Relaxed structures from a DFT study of these cases:
- solid Ti(C7H10FSi)Cl3 (C7H10FSi has SMILES C[Si](C)(F)[c-]1cccc1); molecular crystal, 4 formula units per primitive cell
- gaseous Ti(C7H10FSi)Cl3 (C7H10FSi has SMILES C[Si](C)(F)[c-]1cccc1); 4 formula units per primitive cell

They can include metastable forms, forms that only their symmetry keeps from distorting, and reference structures, such as a clean host or a free molecule. Many lattices were held, and may come from another functional.

The crystal (Ti(C7H10FSi)Cl3), relaxed in rev-vdW-DF2 with the lattice free:
{"group": "P-1", "cell": {"a": 6.421, "b": 12.597, "c": 14.867, "alpha": 96.43, "beta": 91.88, "gamma": 104.43}, "sites": [["C", "2i", 0.0361, 0.8091, 0.4004], ["C", "2i", 0.0563, 0.232, 0.8296], ["C", "2i", 0.08, 0.3291, 0.7847], ["C", "2i", 0.0835, 0.2637, 0.9245], ["C", "2i", 0.089, 0.5673, 0.3718], ["C", "2i", 0.1176, 0.4205, 0.855], ["C", "2i", 0.123, 0.3808, 0.9403], ["C", "2i", 0.3463, 0.3549, 0.4049], ["C", "2i", 0.3772, 0.017, 0.168], ["C", "2i", 0.402, 0.0464, 0.2631], ["C", "2i", 0.4068, 0.1162, 0.1271], ["C", "2i", 0.4308, 0.1463, 0.4842], ["C", "2i", 0.4476, 0.2059, 0.1971], ["C", "2i", 0.4493, 0.1643, 0.2828], ["Cl", "2i", 0.0567, 0.7106, 0.808], ["Cl", "2i", 0.1152, 0.9296, 0.6725], ["Cl", "2i", 0.1729, 0.9823, 0.9106], ["Cl", "2i", 0.3948, 0.4971, 0.1732], ["Cl", "2i", 0.4181, 0.6796, 0.0126], ["Cl", "2i", 0.4982, 0.782, 0.244], ["F", "2i", 0.2482, 0.6926, 0.5866], ["F", "2i", 0.313, 0.3817, 0.6307], ["H", "2i", 0.0156, 0.4834, 0.3377], ["H", "2i", 0.0313, 0.1479, 0.796], ["H", "2i", 0.0382, 0.8088, 0.4745], ["H", "2i", 0.0639, 0.1365, 0.6188], ["H", "2i", 0.0808, 0.209, 0.9766], ["H", "2i", 0.0911, 0.5643, 0.4457], ["H", "2i", 0.1453, 0.507, 0.8446], ["H", "2i", 0.1587, 0.4309, 0.0063], ["H", "2i", 0.1713, 0.3191, 0.3923], ["H", "2i", 0.2026, 0.8441, 0.3829], ["H", "2i", 0.2571, 0.5925, 0.3528], ["H", "2i", 0.2631, 0.0958, 0.4728], ["H", "2i", 0.3494, 0.934, 0.1321], ["H", "2i", 0.3757, 0.4036, 0.4725], ["H", "2i", 0.3954, 0.9893, 0.3133], ["H", "2i", 0.4, 0.4114, 0.3539], ["H", "2i", 0.4055, 0.1216, 0.0546], ["H", "2i", 0.4507, 0.1904, 0.5535], ["H", "2i", 0.4613, 0.9095, 0.5207], ["H", "2i", 0.4794, 0.2926, 0.1871], ["Si", "2i", 0.0645, 0.3339, 0.6585], ["Si", "2i", 0.4936, 0.2454, 0.3989], ["Ti", "2i", 0.2641, 0.878, 0.7936], ["Ti", "2i", 0.4114, 0.34, 0.859]]}

A free molecule (7 C, 3 Cl, 1 F, 10 H, 1 Si and 1 Ti atoms), relaxed in rev-vdW-DF2:
23
pbc="F F F"
H 2.736 -0.222 -1.437
H 2.152 0.419 -2.989
H 1.434 -1.068 -2.32
H 2.034 2.593 -0.029
H 0.388 3.241 -0.23
H 1.504 3.205 -1.617
H -0.038 -2.275 2.779
H -1.876 -0.34 3.159
H 1.275 -1.74 0.495
H -1.673 1.412 1.129
F -0.719 1.158 -2.152
Cl -2.697 -3.161 1.547
Cl -0.962 -2.577 -1.44
Cl -3.491 -0.374 -0.392
C 1.838 -0.079 -2.059
C 1.179 2.654 -0.721
C -0.181 -1.401 2.148
C -1.149 -0.378 2.35
C 0.505 -1.117 0.946
C -1.043 0.538 1.276
C -0.029 0.086 0.374
Si 0.568 0.953 -1.176
Ti -1.753 -1.529 0.36

A free molecule (7 C, 3 Cl, 1 F, 10 H, 1 Si and 1 Ti atoms), relaxed in rev-vdW-DF2:
23
pbc="F F F"
H 1.097 -2.324 -1.067
H 2.621 -2.539 -0.163
H 2.416 -1.148 -1.258
H 0.925 -2.646 2.518
H -0.608 -2.288 1.685
H -0.031 -1.225 2.999
H -2.541 2.651 0.276
H -0.567 3.446 -1.379
H -1.745 0.39 1.495
H 1.464 1.698 -1.154
F 2.485 -0.116 1.648
Cl 0.056 0.103 -3.218
Cl -3.089 1.431 -2.463
Cl -2.016 -1.534 -0.908
C 1.899 -1.794 -0.532
C 0.287 -1.834 2.139
C -1.572 2.17 0.165
C -0.529 2.591 -0.708
C -1.15 0.982 0.802
C 0.533 1.662 -0.593
C 0.161 0.637 0.332
Si 1.215 -0.812 0.891
Ti -1.311 0.499 -1.507
